Relaxed structures: In0.5Ga0.5P/In0.5Al0.5As0.5625P0.4375 on GaAs(001)

Each layer is strained to the substrate's lattice, and an alloy is one quasirandom cell.

A superlattice of the two layers (Al10As13Ga12In26P35), relaxed in r2SCAN:
96
Lattice="7.9917 0 0 0 7.9917 0 0 0 34.7286" pbc="T T T"
Ga 7.989 4.038 0.633
Ga 3.993 4.062 0.69
Ga 3.985 7.908 0.713
In 0.005 7.956 0.717
P 1.984 4.008 1.948
P 6 4.105 1.988
P 5.88 7.873 2.118
P 2.109 7.981 2.099
In 2.041 2.048 3.527
In 5.954 2.034 3.475
Ga 5.958 5.947 3.483
In 2.021 5.945 3.551
P 7.861 5.987 4.864
P 7.98 1.992 4.964
P 4.118 5.881 4.971
P 4.014 2.111 5.088
Ga 4.044 4.034 6.437
In 7.949 4.024 6.435
In 4.037 7.957 6.435
In 7.941 7.952 6.438
P 2.107 4.104 7.783
P 5.887 4 7.906
P 1.994 7.881 7.907
P 5.989 0.007 8.03
Ga 2.036 5.951 9.245
In 2.031 2.036 9.251
Ga 5.952 2.044 9.268
Ga 5.962 5.959 9.255
P 7.99 5.876 10.502
P 7.879 2.127 10.608
P 4.004 5.988 10.61
P 4.103 2.003 10.716
In 7.947 7.965 11.929
Ga 4.03 4.029 11.972
Ga 7.945 4.039 11.982
Ga 4.044 7.959 11.964
P 2.005 4.002 13.212
P 2.094 0.009 13.252
P 5.97 4.105 13.36
P 5.901 7.896 13.416
In 2.037 5.996 14.749
In 2.039 2.01 14.756
In 5.957 2.017 14.823
Ga 5.949 5.99 14.801
P 7.908 5.994 16.116
P 0.032 2.017 16.254
P 4.075 6.058 16.254
P 3.965 1.935 16.378
In 0.048 4.055 17.722
In 0.01 7.953 17.695
Al 3.99 7.959 17.668
In 3.957 4.036 17.786
As 2.114 7.862 19.22
As 5.883 7.979 19.166
As 6.02 4.002 19.301
P 1.982 4.115 19.347
In 2.004 2 20.726
In 5.993 1.953 20.828
Al 2.023 5.979 20.777
In 5.962 6.031 20.86
P 0.128 6.085 22.183
P 0.032 1.908 22.294
P 3.861 5.974 22.289
As 3.968 2.02 22.426
Al 0.053 7.96 23.602
In 0.04 4.028 23.686
Al 3.961 4.085 23.737
Al 3.95 7.908 23.655
As 6.012 7.859 24.96
P 5.901 4.116 25.076
As 1.985 7.974 25.091
P 2.1 4.014 25.191
Al 2.032 2.013 26.464
In 5.947 1.999 26.469
Al 1.983 5.979 26.511
Al 6.015 5.975 26.507
P 0.009 5.969 27.794
As 0.109 2.024 27.906
As 3.992 6.097 27.907
As 3.87 1.895 28.031
In 0.049 7.914 29.403
In 3.92 4.036 29.483
In 0.089 4.081 29.467
Al 3.951 7.949 29.488
As 5.922 7.968 30.886
As 6.002 4.008 30.965
As 2.074 7.861 31.042
P 2.005 4.119 31.111
In 1.982 2.025 32.514
In 6.017 1.976 32.516
Al 2.021 5.953 32.572
In 5.963 6.003 32.569
P 0.094 5.924 33.939
P 3.897 5.991 34.035
As 4.009 1.981 34.131
P 7.985 2.075 34.058
